Relaxed surfaces of BiScO4 (P2/c)

Miller indices refer to the conventional cell with roughly a = 4.9 Å, b = 5.8 Å, c = 5.3 Å, beta = 90.5°. A slab's termination, or an adsorbate's site, needn't be the most stable one. Unless it was free, the lattice is the bulk crystal's, which may come from another functional.

A (110) slab (6 Bi, 24 O and 6 Sc atoms), relaxed in r2SCAN with the first 14 atoms held:
36
Lattice="5.3234 0 0 0.1118 7.597 0 0 0 26.1482" pbc="T T F"
O 2.208 0.896 11.208
O 0.423 4.69 11.195
Bi 3.993 3.656 11.792
Sc 4.048 7.503 11.833
O 4.87 1.814 11.984
O 3.085 5.626 11.986
O 2.239 3.24 12.911
O 0.453 7.052 12.913
Sc 1.275 1.363 13.064
Bi 1.331 5.21 13.105
O 3.003 0.373 13.689
O 4.9 4.176 13.702
O 0.311 1.526 14.94
O 2.208 5.329 14.953
O 0.208 0.994 7.594
Bi 4.203 6.895 7.872
O 5.242 4.64 8.024
O 3.011 1.3 8.182
Sc 4.463 2.795 8.328
O 2.27 6.406 8.954
Bi 1.378 0.753 9.327
Sc 1.363 4.61 9.427
O 0.64 2.668 9.566
O 3.237 3.615 9.865
O 4.994 7.251 9.871
Bi 3.878 0.503 15.579
O 2.937 2.432 15.637
Sc 3.926 4.238 15.558
O 4.757 6.187 15.794
O 0.253 3.939 16.646
Sc 1.226 5.774 16.645
O 2.155 0.019 16.737
Bi 1.191 2.053 16.875
O 4.87 0.914 17.448
O 2.698 4.483 17.488
O 2.444 3.35 18.222

A (11-1) slab (16 Bi, 64 O and 16 Sc atoms), relaxed in r2SCAN:
96
Lattice="7.1553 0 0 0.5994 13.7087 0 0 0 27.8129" pbc="T T F"
O 0.676 2.481 7.925
O 4.357 9.553 7.926
O 3.37 8.677 8.163
O 6.811 1.682 8.259
O 1.704 12.884 8.486
O 5.287 6.57 8.571
Bi 1.646 10.609 8.717
Bi 4.962 3.412 8.881
O 1.229 6.213 8.94
O 5.02 12.88 8.882
Sc 6.981 13.392 9.149
O 3.232 4.659 9.157
Sc 3.319 6.722 9.153
Bi 2.721 0.481 9.258
O 6.98 11.345 9.397
Sc 1.305 4.078 9.595
Sc 5.051 10.862 9.615
Bi 6.793 7.322 9.68
O 6.455 4.299 10.006
O 3.084 10.994 10.12
O 4.428 1.955 10.3
O 1.431 2.161 10.326
O 1.015 8.747 10.286
O 5.311 8.859 10.296
O 6.627 0.044 11.108
O 3.42 6.918 11.138
O 2.98 13.579 11.303
O 1.376 4.68 11.56
O 6.298 6.7 11.581
O 5.19 11.442 11.621
Bi 0.992 1.347 12.148
O 4.444 4.208 12.134
Sc 6.482 4.66 12.067
Sc 3.161 11.634 12.083
Bi 4.834 8.254 12.242
O 1.149 11.065 12.173
Sc 4.513 2.084 12.409
O 6.543 2.607 12.505
Sc 1.226 9.001 12.529
O 3.24 9.497 12.535
Bi 2.932 5.483 12.625
Bi 6.764 12.325 12.597
O 2.569 2.21 13.147
O 4.741 0.113 13.236
O 6.415 9.109 13.193
O 1.521 7.011 13.27
O 4.335 6.767 13.649
O 1.091 13.592 13.587
O 6.708 4.983 14.126
O 3.396 11.867 14.189
O 2.367 4.739 14.506
O 6.301 11.637 14.54
O 4.628 2.642 14.583
O 1.319 9.54 14.629
O 0.647 2.253 15.241
Sc 2.662 2.749 15.247
Bi 0.955 6.267 15.151
Bi 4.878 13.134 15.179
O 4.5 9.143 15.271
Sc 6.53 9.666 15.367
Bi 6.208 3.496 15.534
O 2.739 0.685 15.603
O 6.598 7.543 15.642
Bi 2.895 10.404 15.628
Sc 0.726 0.117 15.693
Sc 4.561 7.091 15.709
O 5.853 0.308 16.155
O 4.745 5.05 16.194
O 2.512 7.07 16.216
O 1.507 11.88 16.473
O 0.468 4.832 16.638
O 4.416 11.707 16.668
O 5.731 2.891 17.48
O 2.873 3.004 17.49
O 2.456 9.589 17.45
O 6.615 9.795 17.476
O 0.804 0.756 17.656
O 4.588 7.451 17.77
Bi 4.25 4.428 18.096
Sc 5.992 0.888 18.161
Sc 2.582 7.672 18.181
O 4.063 0.405 18.379
Bi 1.166 11.269 18.518
Sc 0.568 5.028 18.623
O 0.655 7.091 18.619
Sc 4.661 12.066 18.627
O 2.658 5.537 18.836
Bi 6.08 8.338 18.895
O 6.622 12.579 18.894
Bi 2.242 1.141 19.059
O 5.755 5.18 19.204
O 2.783 12.575 19.29
O 4.231 10.068 19.517
O 0.517 3.073 19.613
O 6.685 2.197 19.85
O 3.211 9.269 19.851

A (110) slab (6 Bi, 24 O and 6 Sc atoms), relaxed in r2SCAN:
36
Lattice="5.3234 0 0 0.1118 7.597 0 0 0 24.897" pbc="T T F"
O 0.278 0.25 7.464
O 2.372 3.95 7.557
O 3.027 1.109 8.113
O 4.962 4.941 8.09
Sc 3.916 3.074 8.159
Bi 4.143 6.794 8.25
O 2.31 6.369 9.113
O 0.405 2.581 9.177
Sc 1.417 4.421 9.169
Bi 1.302 0.773 9.305
O 3.122 3.497 9.992
O 5.022 7.295 10.049
O 2.212 0.855 11.147
O 0.423 4.67 11.167
Bi 4.011 3.667 11.834
Sc 4.043 7.508 11.914
O 4.861 1.805 11.984
O 3.088 5.637 11.99
O 2.235 3.229 12.907
O 0.463 7.061 12.913
Sc 1.281 1.357 12.983
Bi 1.313 5.199 13.063
O 4.9 4.196 13.73
O 3 0.414 13.751
O 0.301 1.571 14.848
O 2.201 5.369 14.905
Bi 3.91 0.496 15.592
Sc 3.906 4.445 15.728
O 4.919 6.285 15.72
O 3.013 2.497 15.784
Bi 1.18 2.072 16.647
Sc 1.408 5.792 16.738
O 2.185 0.16 16.784
O 0.361 3.925 16.807
O 2.952 4.915 17.34
O 4.933 1.019 17.433

A (101) slab (6 Bi, 24 O and 6 Sc atoms), relaxed in r2SCAN:
36
Lattice="5.8032 0 0 0 7.3197 0 0 0 27.7871" pbc="T T F"
O 5.263 2.951 8.98
Bi 4.734 0.97 9.213
O 2.394 4.083 9.414
O 2.536 5.494 9.596
O 5.492 6.141 9.62
Sc 4.467 4.43 9.872
O 0.71 1.042 10.56
O 3.474 1.249 10.892
Sc 1.916 2.711 11.107
Bi 1.098 6.335 11.152
O 0.455 4.232 11.452
O 3.513 4.041 11.656
O 5.201 6.468 12.553
O 2.318 6.529 12.827
Sc 3.804 0.709 12.878
O 2.176 2.058 13.041
Bi 4.832 4.446 13.126
O 5.103 2.304 13.394
O 0.701 4.43 14.393
Bi 0.971 2.288 14.661
O 3.627 4.676 14.746
Sc 1.999 6.025 14.909
O 3.485 0.205 14.96
O 0.602 0.266 15.234
O 2.291 2.693 16.132
O 5.348 2.502 16.335
Bi 4.705 0.399 16.635
Sc 3.887 4.023 16.681
O 2.329 5.485 16.895
O 5.093 5.692 17.227
Sc 1.336 2.303 17.915
O 0.311 0.593 18.167
O 3.267 1.239 18.191
O 3.409 2.651 18.373
Bi 1.069 5.764 18.574
O 0.54 3.782 18.808

A (100) slab (6 Bi, 24 O and 6 Sc atoms), relaxed in r2SCAN:
36
Lattice="5.3234 0 0 0 5.8032 0 0 0 29.6084" pbc="T T F"
Bi 4.222 4.679 7.411
O 2.256 4.128 8.172
O 4.342 0.573 8.429
O 2.332 2.706 8.542
O 4.943 3.51 8.891
Sc 3.964 1.933 9.794
Sc 1.274 3.817 10.026
O 0.388 2.214 10.954
O 2.907 0.547 11.14
O 3.016 3.435 11.076
O 0.298 5.185 11.241
Bi 3.868 4.782 12.343
Bi 1.227 0.997 12.359
O 4.761 0.629 13.447
O 2.121 5.188 13.484
O 2.089 2.292 13.693
O 4.765 3.511 13.686
Sc 3.83 1.959 14.795
Sc 1.158 3.844 14.813
O 0.223 2.292 15.923
O 2.899 3.511 15.915
O 2.867 0.616 16.125
O 0.227 5.174 16.161
Bi 3.761 4.806 17.249
Bi 1.12 1.021 17.265
O 4.69 0.618 18.367
O 1.972 2.368 18.532
O 2.081 5.256 18.468
O 4.6 3.589 18.655
Sc 3.714 1.986 19.582
Sc 1.024 3.87 19.814
O 0.045 2.293 20.717
O 2.656 3.097 21.066
O 0.646 5.23 21.18
O 2.732 1.675 21.437
Bi 0.766 1.124 22.197
